Relaxed point defects in HfGaPt (F-43m)

Each is one defect in a periodic cell, named by the atoms that it adds and removes. Nearby atoms may have rearranged, and its site needn't be the most stable one. Unless it was free, the lattice is the bulk crystal's, which may come from another functional.

One Ga vacancy (Ga15Hf16Pt16, net moment 2.8 μB), relaxed in r2SCAN:
47
Lattice="-6.1751 6.1751 -6.1751 6.1751 6.1751 -6.1751 6.1751 -6.1751 -6.1751" pbc="T T T"
Pt 4.657 4.657 -16.969
Pt 7.694 4.619 -13.869
Pt 4.619 7.694 -13.869
Hf 3.088 3.088 -12.417
Ga 3.152 0.02 -12.33
Hf 0.085 0.085 -12.265
Ga 6.155 3.023 -12.33
Ga 0.02 3.152 -12.33
Hf 6.09 6.09 -12.265
Ga 3.023 6.155 -12.33
Pt 7.732 1.518 -10.832
Pt 1.581 1.581 -10.769
Pt 4.594 4.594 -10.769
Pt 1.518 7.732 -10.832
Hf 3.088 -0.067 -9.263
Ga 6.155 0.02 -9.327
Hf 9.263 0 -9.263
Hf -0.067 3.088 -9.263
Hf 6.242 3.088 -9.263
Ga 0.02 6.155 -9.327
Hf 3.088 6.242 -9.263
Hf 0 9.263 -9.263
Ga 0.02 0.02 -9.198
Ga 6.155 6.155 -9.198
Pt 4.594 1.581 -7.756
Pt 1.581 4.594 -7.756
Pt 4.657 -4.619 -7.694
Pt 7.694 -1.518 -7.732
Pt -4.619 4.657 -7.694
Pt -1.518 7.694 -7.732
Hf 6.09 0.085 -6.26
Hf 0.085 6.09 -6.26
Hf 3.088 -3.088 -6.175
Ga 3.023 0.02 -6.195
Ga 0.02 3.023 -6.195
Hf -3.088 3.088 -6.175
Ga 6.155 3.152 -6.195
Ga 3.152 6.155 -6.195
Hf 3.088 3.088 -6.108
Pt 4.619 -1.518 -4.657
Pt -1.518 4.619 -4.657
Pt 1.518 1.518 -4.619
Ga 3.088 -3.088 -3.088
Hf 3.088 0 -3.088
Ga -3.088 3.088 -3.088
Hf 0 3.088 -3.088
Ga 3.088 3.088 -3.088
